Relaxed structures: Zr(0001) on HfC(110) (rock salt structure)

The metal film is strained to fit the substrate, and the learned potential PET-MAD placed it. DFT then relaxed the substrate's upper half and the film's two nearest planes, with the rest of the film rigid.

The strained film alone (40 Zr atoms), relaxed in r2SCAN+rVV10:
40
Lattice="3.2741 4.6302 0 -13.0963 9.2605 0 0 0 27.5528" pbc="T T F"
Zr -2.514 4.81 14.341
Zr 0.4 6.176 14.266
Zr -5.158 6.656 14.298
Zr -4.787 9.902 14.342
Zr -10.384 10.328 14.294
Zr -7.434 11.76 14.336
Zr 0.11 2.959 14.384
Zr 3.048 4.364 14.37
Zr -2.172 8.02 14.364
Zr -7.766 8.496 14.362
Zr -1.827 3.02 16.741
Zr -4.092 8.133 16.749
Zr -9.328 11.829 16.747
Zr 1.16 4.499 16.759
Zr -4.412 4.941 16.754
Zr -1.429 6.275 16.763
Zr -7.001 6.76 16.761
Zr -9.646 8.629 16.771
Zr -6.679 10.026 16.757
Zr -12.207 10.473 16.767
Zr 0.147 3 19.413
Zr 3.094 4.389 19.413
Zr -2.472 4.852 19.413
Zr 0.475 6.241 19.413
Zr -5.091 6.704 19.413
Zr -2.145 8.093 19.413
Zr -7.711 8.556 19.413
Zr -4.764 9.945 19.413
Zr -10.33 10.408 19.413
Zr -7.383 11.797 19.413
Zr 0.911 1.302 21.982
Zr -1.708 3.154 21.982
Zr 1.238 4.543 21.982
Zr -4.327 5.006 21.982
Zr -1.381 6.395 21.982
Zr -6.947 6.858 21.982
Zr -4 8.247 21.982
Zr -9.566 8.71 21.982
Zr -6.619 10.1 21.982
Zr -9.239 11.952 21.982

The substrate's slab alone (30 C and 30 Hf atoms), relaxed in r2SCAN+rVV10:
60
Lattice="3.2741 4.6302 0 -13.0963 9.2605 0 0 0 27.5528" pbc="T T F"
C -3.274 2.315 5.5
C 0 2.315 5.5
C -9.822 6.945 5.5
C -6.548 6.945 5.5
C -3.274 6.945 5.5
C -9.822 11.575 5.5
Hf 0 0.001 5.58
Hf -6.548 4.631 5.58
Hf -3.274 4.631 5.58
Hf 0 4.631 5.58
Hf -9.822 9.261 5.58
Hf -6.548 9.261 5.58
C -4.911 4.631 7.022
C -1.637 4.631 7.022
C 1.637 4.631 7.022
C -11.46 9.261 7.022
C -8.186 9.261 7.022
C -4.911 9.261 7.022
Hf -1.637 2.316 7.056
Hf 1.637 2.316 7.056
Hf -8.185 6.946 7.056
Hf -4.911 6.946 7.056
Hf -1.637 6.946 7.056
Hf -8.185 11.576 7.056
Hf 0 0 8.716
C -3.274 2.315 8.716
C 0 2.315 8.716
Hf -6.548 4.63 8.716
Hf -3.274 4.63 8.716
Hf 0 4.63 8.716
C -9.822 6.945 8.716
C -6.548 6.945 8.716
C -3.274 6.945 8.716
Hf -9.822 9.261 8.716
Hf -6.548 9.261 8.716
C -9.822 11.576 8.716
Hf -1.637 2.316 10.376
Hf 1.637 2.316 10.376
C -4.911 4.631 10.41
C -1.637 4.631 10.41
C 1.637 4.631 10.41
Hf -8.186 6.946 10.376
Hf -4.911 6.946 10.376
Hf -1.637 6.946 10.376
C -11.459 9.262 10.41
C -8.185 9.262 10.41
C -4.911 9.262 10.41
Hf -8.186 11.576 10.376
Hf 0 0.001 11.851
C -3.274 2.315 11.931
C 0 2.315 11.931
Hf -6.548 4.631 11.851
Hf -3.274 4.631 11.851
Hf 0 4.631 11.851
C -9.822 6.945 11.931
C -6.548 6.945 11.931
C -3.274 6.945 11.931
Hf -9.822 9.262 11.851
Hf -6.548 9.262 11.851
C -9.822 11.575 11.931

The strained film alone (40 Zr atoms), relaxed in r2SCAN+rVV10:
40
Lattice="3.2741 4.6302 0 -13.0963 9.2605 0 0 0 27.5528" pbc="T T F"
Zr -0.452 2.821 14.202
Zr 2.495 4.21 14.202
Zr -3.071 4.673 14.202
Zr -0.125 6.062 14.202
Zr -5.691 6.525 14.202
Zr -2.744 7.914 14.202
Zr -8.31 8.377 14.202
Zr -5.363 9.766 14.202
Zr -10.929 10.229 14.202
Zr -7.982 11.618 14.202
Zr 0.295 1.094 16.639
Zr -2.324 2.946 16.639
Zr 0.623 4.336 16.639
Zr -4.943 4.799 16.639
Zr -1.997 6.188 16.639
Zr -7.563 6.651 16.639
Zr -4.616 8.04 16.639
Zr -10.182 8.503 16.639
Zr -7.235 9.892 16.639
Zr -9.854 11.744 16.639
Zr -0.443 2.825 19.279
Zr 2.503 4.215 19.279
Zr -3.063 4.678 19.279
Zr -0.116 6.067 19.279
Zr -5.682 6.53 19.279
Zr -2.735 7.919 19.279
Zr -8.301 8.382 19.279
Zr -5.355 9.771 19.279
Zr -10.921 10.234 19.279
Zr -7.974 11.623 19.279
Zr 0.32 1.128 21.849
Zr -2.299 2.98 21.849
Zr 0.648 4.369 21.849
Zr -4.918 4.832 21.849
Zr -1.971 6.221 21.849
Zr -7.537 6.684 21.849
Zr -4.591 8.073 21.849
Zr -10.157 8.536 21.849
Zr -7.21 9.925 21.849
Zr -9.829 11.777 21.849
